Relaxed point defects in Sc2TeS2 (Immm)

Each is one defect in a periodic cell, named by the atoms that it adds and removes. Nearby atoms may have rearranged, and its site needn't be the most stable one. Unless it was free, the lattice is the bulk crystal's, which may come from another functional.

One interstitial Mn atom (MnS20Sc20Te10, charge +3, atomic moments summing to 3.9 μB), loosely relaxed in r2SCAN+rVV10:
51
Lattice="-3.8995 10.1589 0 -5.8493 -7.6192 -6.2654 -9.7488 -2.5397 6.2654" pbc="T T T"
Sc -5.863 -2.525 -4.248
Sc -9.698 -2.496 -4.13
Sc -9.701 -7.566 -3.999
Sc -9.679 2.527 -4.045
S -9.74 -5.06 -3.929
S -5.839 -5.088 -3.907
S -5.84 0.013 -3.852
S -9.699 0.018 -3.791
S -3.874 -2.527 -2.567
S -7.773 -2.534 -2.493
S -11.671 -7.608 -2.409
S -11.631 -2.529 -2.432
S -7.732 2.545 -2.357
S -11.634 2.573 -2.378
Sc -3.87 0.066 -2.263
Sc -7.771 5.051 -2.287
Sc -11.662 -5.065 -2.154
Sc -7.795 -5.043 -2.239
Sc -7.774 -0.02 -2.154
Sc -15.621 0.005 -2.044
Sc -11.61 0.01 -2.037
Te -9.647 -5.095 -0.052
Te -13.613 -5.068 -0.032
Te -5.738 -0.4 0.014
Te -1.98 -0.393 0.005
Te -17.573 0.038 0.036
Te -13.607 0.016 0.013
Te -9.651 -0.038 0.033
Te -9.64 5.499 -0.025
Te -5.886 5.503 -0.032
Mn -7.759 7.633 -0.009
Sc -11.599 -5.061 2.025
Sc -15.558 0.009 2.136
Sc -11.652 0.015 2.137
Sc -7.791 -0.012 2.22
Sc -7.753 5.038 2.245
Sc -11.665 5.106 2.152
S -11.652 -2.522 2.41
S -7.753 2.534 2.376
S -15.55 2.552 2.389
S -11.635 2.566 2.379
S -7.757 -2.534 2.474
S -7.749 7.631 2.547
S -13.615 5.098 3.773
S -9.72 5.085 3.838
S -13.619 0.03 3.872
S -9.738 -0.002 3.87
Sc -13.582 2.576 4.027
Sc -9.706 -2.543 4.095
Sc -9.72 2.549 4.11
Te -11.723 2.606 6.212

One interstitial Mn atom (MnS20Sc20Te10, charge +1, atomic moments summing to 3.9 μB), loosely relaxed in r2SCAN+rVV10:
51
Lattice="-3.8995 10.1589 0 -5.8493 -7.6192 -6.2654 -9.7488 -2.5397 6.2654" pbc="T T T"
Sc -5.879 -2.538 -4.198
Sc -9.713 -2.521 -4.126
Sc -9.701 2.533 -4.057
S -9.745 -5.067 -3.898
S -5.85 -5.091 -3.887
S -9.717 0.006 -3.809
S -5.854 0 -3.844
S -7.788 -2.545 -2.458
S -3.895 -2.538 -2.505
S -11.68 -7.621 -2.416
S -11.65 -2.539 -2.425
S -7.759 2.529 -2.371
S -11.655 2.551 -2.38
Sc -11.687 -5.074 -2.162
Sc -7.805 -5.072 -2.21
Sc -3.89 0.028 -2.218
Sc -7.794 5.059 -2.226
Sc -15.638 -0.001 -2.077
Sc -11.627 -0.002 -2.069
Sc -7.79 -0.018 -2.143
Te -13.629 -5.081 -0.004
Te -9.695 -5.113 -0.033
Te -1.964 -0.267 0.009
Te -5.79 -0.234 0.013
Te -17.559 0.034 0.032
Te -13.628 0.001 0.003
Te -9.694 -0.036 0.036
Te -5.863 5.311 -0.017
Te -9.689 5.354 -0.014
Mn -7.768 7.621 -0.004
Sc -11.614 -5.078 2.073
Sc -11.668 5.086 2.149
Sc -15.566 -0.005 2.161
Sc -11.677 0 2.15
Sc -7.787 -0.014 2.197
Sc -3.86 0.022 2.222
Sc -7.764 5.052 2.214
S -11.667 -2.541 2.421
S -15.572 2.542 2.413
S -11.655 2.546 2.402
S -7.773 2.524 2.391
S -7.781 -2.544 2.46
S -7.759 7.619 2.499
S -13.623 5.084 3.803
S -9.736 5.082 3.841
S -13.63 0.017 3.872
S -9.75 -0.005 3.86
Sc -9.735 -2.546 4.112
Sc -9.727 2.541 4.111
Sc -13.616 2.555 4.067
Te -11.707 2.579 6.226

One interstitial Mn atom (MnS20Sc20Te10, charge +5, atomic moments summing to 3.7 μB), relaxed in r2SCAN+rVV10:
51
Lattice="-3.8995 10.1589 0 -5.8493 -7.6192 -6.2654 -9.7488 -2.5397 6.2654" pbc="T T T"
Sc -5.966 -2.564 -4.185
Sc -9.76 -2.534 -4.095
Sc -9.74 2.497 -4.013
S -9.799 -5.092 -3.902
S -5.873 -5.125 -3.891
S -9.733 -0.018 -3.813
S -5.883 -0.03 -3.85
S -11.72 -7.658 -2.378
S -11.696 -2.57 -2.397
S -7.845 -2.581 -2.434
S -3.938 -2.567 -2.397
S -11.707 2.525 -2.355
S -7.781 2.491 -2.342
Sc -7.817 4.977 -2.251
Sc -7.837 -5.096 -2.234
Sc -7.819 -0.066 -2.151
Sc -3.922 0.06 -2.241
Sc -11.716 -5.111 -2.142
Sc -15.704 -0.035 -2.089
Sc -11.615 -0.038 -2.065
Te -13.655 -5.097 0.042
Te -9.711 -5.131 -0.015
Te -5.786 -0.435 0.027
Te -2.047 -0.43 0.024
Te -13.675 -0.064 -0.021
Te -17.62 0.004 0.025
Te -9.71 -0.003 0.042
Te -2.025 5.025 -0.024
Te -9.684 5.451 -0.002
Te -5.94 5.459 -0.01
Mn -7.816 7.59 0.007
Sc -11.626 -5.105 2.107
Sc -11.692 -0.03 2.148
Sc -7.848 -0.062 2.235
Sc -15.62 -0.029 2.16
Sc -11.698 5.048 2.205
Sc -3.914 0.04 2.271
Sc -7.807 4.959 2.258
S -11.728 -2.568 2.4
S -15.608 2.517 2.396
S -11.689 2.52 2.386
S -7.809 2.475 2.416
S -7.794 7.586 2.412
S -7.836 -2.584 2.451
S -13.645 5.063 3.833
S -13.672 0.004 3.865
S -9.792 -0.042 3.893
S -9.753 5.048 3.881
Sc -13.631 2.542 4.046
Sc -9.785 -2.57 4.078
Sc -9.786 2.51 4.135

One interstitial Mn atom (MnS20Sc20Te10, charge +2, atomic moments summing to 4.6 μB), loosely relaxed in r2SCAN+rVV10:
51
Lattice="-3.8995 10.1589 0 -5.8493 -7.6192 -6.2654 -9.7488 -2.5397 6.2654" pbc="T T T"
Sc -5.862 -2.524 -4.218
Sc -9.701 -2.501 -4.139
Sc -9.697 2.539 -4.083
S -9.728 -5.053 -3.891
S -5.827 -5.08 -3.882
S -9.702 0.019 -3.804
S -5.826 0.012 -3.844
S -7.769 -2.533 -2.479
S -3.872 -2.529 -2.522
S -11.664 -7.608 -2.424
S -11.645 -2.527 -2.442
S -7.744 2.538 -2.394
S -11.646 2.565 -2.401
Sc -7.778 -5.054 -2.201
Sc -3.869 0.069 -2.222
Sc -7.77 5.042 -2.236
Sc -11.663 -5.064 -2.148
Sc -15.621 0.008 -2.073
Sc -11.611 0.009 -2.066
Sc -7.769 -0.013 -2.146
Te -13.611 -5.07 -0.016
Te -9.669 -5.092 -0.037
Te -1.957 -0.261 0.001
Te -5.773 -0.241 0.007
Te -17.552 0.036 0.021
Te -13.61 0.018 -0.003
Te -9.671 -0.026 0.023
Te -5.848 5.342 -0.026
Te -9.669 5.364 -0.02
Mn -7.763 7.629 -0.008
Sc -11.601 -5.063 2.055
Sc -15.556 0.01 2.13
Sc -11.652 0.017 2.131
Sc -11.654 5.098 2.141
Sc -7.773 -0.008 2.185
Sc -3.853 0.062 2.217
Sc -7.755 5.035 2.203
S -11.659 -2.524 2.417
S -7.757 2.533 2.4
S -15.557 2.553 2.405
S -11.641 2.561 2.399
S -7.762 -2.533 2.461
S -7.752 7.633 2.504
S -13.614 0.031 3.847
S -9.731 0.004 3.847
S -13.61 5.098 3.787
S -9.713 5.088 3.831
Sc -9.718 -2.534 4.107
Sc -9.719 2.548 4.114
Sc -13.598 2.573 4.062
Te -11.698 2.589 6.221

One interstitial Mn atom (MnS20Sc20Te10, charge +4, atomic moments summing to 3.2 μB), relaxed in r2SCAN+rVV10:
51
Lattice="-3.8995 10.1589 0 -5.8493 -7.6192 -6.2654 -9.7488 -2.5397 6.2654" pbc="T T T"
Sc -5.88 -2.523 -4.216
Sc -9.706 -2.497 -4.104
Sc -9.689 2.533 -4.059
Sc -9.709 -7.545 -3.992
S -9.745 -5.054 -3.899
S -5.834 -5.085 -3.903
S -5.829 0.015 -3.872
S -9.703 0.02 -3.824
S -7.769 -2.535 -2.461
S -11.673 -7.615 -2.405
S -11.642 -2.53 -2.414
S -3.876 -2.525 -2.425
S -7.729 2.539 -2.387
S -11.637 2.57 -2.382
Sc -3.867 0.091 -2.277
Sc -7.764 5.03 -2.291
Sc -7.784 -5.048 -2.227
Sc -7.764 -0.018 -2.182
Sc -11.663 -5.072 -2.12
Sc -15.637 0 -2.069
Sc -11.591 0.008 -2.068
Te -13.613 -5.087 0.007
Te -9.655 -5.124 -0.032
Te -5.734 -0.401 0.006
Te -1.999 -0.396 0.006
Te -13.609 0.031 -0.026
Te -9.655 -0.007 0.009
Te -17.564 0.065 0.014
Te -9.63 5.503 -0.025
Te -5.888 5.505 -0.021
Mn -7.762 7.633 -0.008
Sc -11.584 -5.056 2.052
Sc -15.559 0.017 2.101
Sc -11.645 0.023 2.11
Sc -7.792 -0.011 2.213
Sc -11.658 5.103 2.174
Sc -7.758 5.014 2.259
S -11.661 -2.518 2.393
S -7.759 -2.532 2.448
S -7.75 2.528 2.411
S -15.55 2.559 2.386
S -11.628 2.57 2.391
S -7.747 7.63 2.408
S -13.622 0.036 3.833
S -13.613 5.096 3.8
S -9.743 -0.006 3.856
S -9.71 5.082 3.857
Sc -13.581 2.575 4.032
Sc -9.713 -2.539 4.075
Sc -9.724 2.541 4.136
Te -11.713 2.569 6.234
